Relaxed crystal structures

NiPd (Fd-3m), relaxed in r2SCAN:
{"group": "Fd-3m", "origin": 2, "cell": {"a": 10.735}, "sites": [["Pd", "48f", 0.3159, 0.125, 0.125], ["Ni", "32e", 0.2927, 0.2927, 0.2927], ["Ni", "16d", 0.5, 0.5, 0.5]]}

Ni2Pd (Fd-3m), relaxed in r2SCAN:
{"group": "Fd-3m", "origin": 2, "cell": {"a": 6.622}, "sites": [["Pd", "8a", 0.125, 0.125, 0.125], ["Ni", "16d", 0.5, 0.5, 0.5]]}
